Relaxed structures from a DFT study of Ge on Si's site next to Sb on Si's site in Si (Fd-3m)

They can include metastable forms, forms that only their symmetry keeps from distorting, and reference structures, such as a clean host or a free molecule. Many lattices were held, and may come from another functional. Learned potentials proposed many of the starting structures, and made any amorphous part.

A supercell with the defect (1 Ge, 1 Sb and 214 Si atoms, charge +1), relaxed in r2SCAN:
216
Lattice="16.3327 0 0 0 0 16.3327 0 -16.3327 0" pbc="T T T"
Si 11.567 -15.651 0.681
Si 0.681 -15.65 0.681
Si 6.128 -15.65 0.681
Si 3.405 -12.928 0.68
Si 8.847 -12.929 0.68
Si 14.289 -12.929 0.681
Si 0.681 -10.206 0.682
Si 6.126 -10.208 0.681
Si 11.568 -10.208 0.681
Si 3.404 -7.487 0.681
Si 8.847 -7.487 0.681
Si 14.288 -7.49 0.682
Si 0.68 -4.767 0.681
Si 6.126 -4.766 0.681
Si 11.566 -4.767 0.681
Si 3.405 -2.042 0.681
Si 8.845 -2.042 0.682
Si 14.289 -2.042 0.681
Si 4.768 -14.287 2.038
Si 10.208 -14.289 2.04
Si 15.652 -14.288 2.039
Si 2.045 -11.563 2.036
Si 7.487 -11.568 2.04
Si 12.929 -11.568 2.04
Si 15.651 -8.851 2.037
Si 4.766 -8.846 2.041
Si 10.208 -8.847 2.04
Si 2.043 -6.126 2.039
Si 7.486 -6.126 2.041
Si 12.927 -6.128 2.039
Si 4.766 -3.403 2.039
Si 10.203 -3.405 2.037
Si 15.651 -3.405 2.037
Si 2.045 -0.678 2.037
Si 7.491 -0.678 2.036
Si 12.928 -0.68 2.039
Si 3.406 -15.65 3.396
Si 8.846 -15.65 3.399
Si 14.288 -15.649 3.398
Si 0.679 -12.918 3.39
Si 6.126 -12.928 3.401
Si 11.568 -12.929 3.401
Si 3.405 -10.207 3.401
Si 8.847 -10.208 3.402
Si 14.289 -10.207 3.4
Si 0.683 -7.498 3.39
Si 6.126 -7.487 3.402
Si 11.567 -7.487 3.402
Si 3.406 -4.767 3.399
Si 8.846 -4.766 3.401
Si 14.289 -4.766 3.396
Si 0.681 -2.042 3.392
Si 6.138 -2.044 3.39
Si 11.557 -2.04 3.391
Si 2.049 -14.269 4.741
Si 15.646 -6.147 4.74
Si 2.041 -3.401 4.75
Si 12.91 -3.409 4.742
Si 4.788 -0.673 4.739
Si 15.654 -0.682 4.749
Si 7.489 -14.287 4.76
Si 12.929 -14.289 4.761
Si 4.767 -11.566 4.76
Si 10.208 -11.568 4.761
Si 15.653 -11.564 4.758
Si 2.043 -8.848 4.761
Si 7.487 -8.846 4.761
Si 12.928 -8.849 4.76
Si 4.765 -6.125 4.762
Si 10.206 -6.127 4.761
Si 7.488 -3.403 4.761
Si 10.203 -0.68 4.758
Si 0.668 -15.617 6.088
Si 6.132 -15.65 6.122
Si 11.56 -15.648 6.116
Si 3.405 -12.923 6.122
Si 8.847 -12.928 6.122
Si 14.287 -12.921 6.116
Si 0.681 -10.207 6.122
Si 6.126 -10.207 6.122
Si 11.567 -10.208 6.122
Si 3.406 -7.49 6.121
Si 8.846 -7.487 6.123
Si 14.289 -7.492 6.122
Si 0.693 -4.802 6.087
Si 6.129 -4.767 6.121
Si 11.563 -4.766 6.123
Si 3.442 -2.054 6.085
Si 8.847 -2.042 6.122
Si 14.257 -2.029 6.089
Si 15.538 -3.522 7.368
Si 2.164 -0.564 7.364
Si 4.786 -14.269 7.478
Si 10.205 -14.288 7.484
Si 15.654 -14.27 7.478
Si 2.045 -11.564 7.483
Si 7.491 -11.563 7.482
Si 12.928 -11.565 7.484
Si 10.204 -8.851 7.483
Si 15.651 -8.851 7.483
Si 4.767 -8.848 7.484
Si 2.041 -6.138 7.486
Si 7.488 -6.126 7.484
Si 12.91 -6.145 7.479
Si 4.778 -3.401 7.486
Si 10.204 -3.404 7.483
Si 7.49 -0.678 7.483
Si 12.91 -0.681 7.478
Si 8.847 -15.65 8.846
Si 14.233 -15.594 8.808
Si 0.68 -12.919 8.847
Si 6.137 -12.918 8.848
Si 11.552 -12.913 8.844
Si 3.405 -10.208 8.847
Si 8.845 -10.206 8.846
Si 14.289 -10.208 8.847
Si 0.681 -7.497 8.847
Si 6.137 -7.498 8.844
Si 11.557 -7.498 8.849
Si 3.441 -4.802 8.834
Si 8.847 -4.767 8.847
Sb 0.697 -2.054 8.829
Si 6.136 -2.042 8.846
Si 11.558 -2.041 8.847
Si 3.44 -15.617 8.86
Si 14.256 -4.8 8.862
Si 2.049 -14.27 10.206
Si 7.489 -14.288 10.208
Si 12.903 -14.263 10.211
Si 4.769 -11.564 10.207
Si 10.201 -11.561 10.21
Si 15.651 -11.564 10.21
Si 2.044 -8.851 10.21
Si 7.49 -8.851 10.209
Si 12.928 -8.849 10.208
Si 4.787 -6.147 10.214
Si 10.203 -6.13 10.208
Si 15.653 -6.14 10.207
Si 7.49 -3.405 10.21
Si 12.908 -3.411 10.207
Si 4.778 -0.682 10.206
Si 10.203 -0.678 10.21
Si 2.159 -3.522 10.321
Ge 15.526 -0.557 10.334
Si 11.563 -15.651 11.57
Si 0.72 -15.594 11.627
Si 6.129 -15.649 11.572
Si 3.411 -12.921 11.573
Si 8.846 -12.929 11.571
Si 14.29 -12.924 11.57
Si 0.681 -10.208 11.572
Si 6.128 -10.207 11.571
Si 11.567 -10.208 11.571
Si 3.405 -7.492 11.571
Si 8.846 -7.489 11.572
Si 14.287 -7.491 11.573
Si 0.666 -4.8 11.603
Si 6.131 -4.767 11.571
Si 11.558 -4.774 11.574
Si 14.232 -2.084 11.629
Si 3.438 -2.029 11.603
Si 8.846 -2.042 11.572
Si 4.766 -14.289 12.931
Si 10.206 -14.288 12.932
Si 2.043 -11.565 12.932
Si 7.487 -11.568 12.931
Si 12.928 -11.567 12.932
Si 4.767 -8.849 12.933
Si 10.208 -8.847 12.932
Si 15.652 -8.849 12.932
Si 7.488 -6.128 12.933
Si 12.928 -6.127 12.932
Si 4.785 -3.409 12.95
Si 10.204 -3.404 12.933
Si 7.488 -0.68 12.932
Si 15.648 -14.263 12.957
Si 2.048 -6.145 12.95
Si 15.653 -3.411 12.952
Si 2.049 -0.681 12.95
Si 12.903 -0.676 12.957
Si 8.846 -15.651 14.293
Si 14.29 -15.651 14.297
Si 3.411 -15.648 14.3
Si 0.683 -12.913 14.308
Si 6.126 -12.929 14.292
Si 11.568 -12.93 14.292
Si 3.405 -10.208 14.293
Si 8.847 -10.208 14.292
Si 14.289 -10.208 14.293
Si 0.678 -7.498 14.303
Si 6.126 -7.487 14.293
Si 11.567 -7.488 14.293
Si 3.405 -4.766 14.297
Si 8.846 -4.766 14.294
Si 14.286 -4.774 14.302
Si 0.68 -2.041 14.302
Si 6.136 -2.04 14.303
Si 11.552 -2.045 14.308
Si 2.043 -14.288 15.655
Si 7.487 -14.289 15.652
Si 12.928 -14.289 15.654
Si 4.766 -11.568 15.652
Si 10.208 -11.568 15.652
Si 15.65 -11.561 15.659
Si 2.045 -8.851 15.656
Si 7.487 -8.847 15.652
Si 12.929 -8.848 15.652
Si 4.767 -6.127 15.654
Si 10.208 -6.126 15.652
Si 15.652 -6.13 15.658
Si 2.044 -3.405 15.656
Si 7.49 -3.405 15.656
Si 12.927 -3.404 15.656
Si 4.769 -0.68 15.657
Si 10.201 -0.678 15.659
Si 15.651 -0.678 15.657
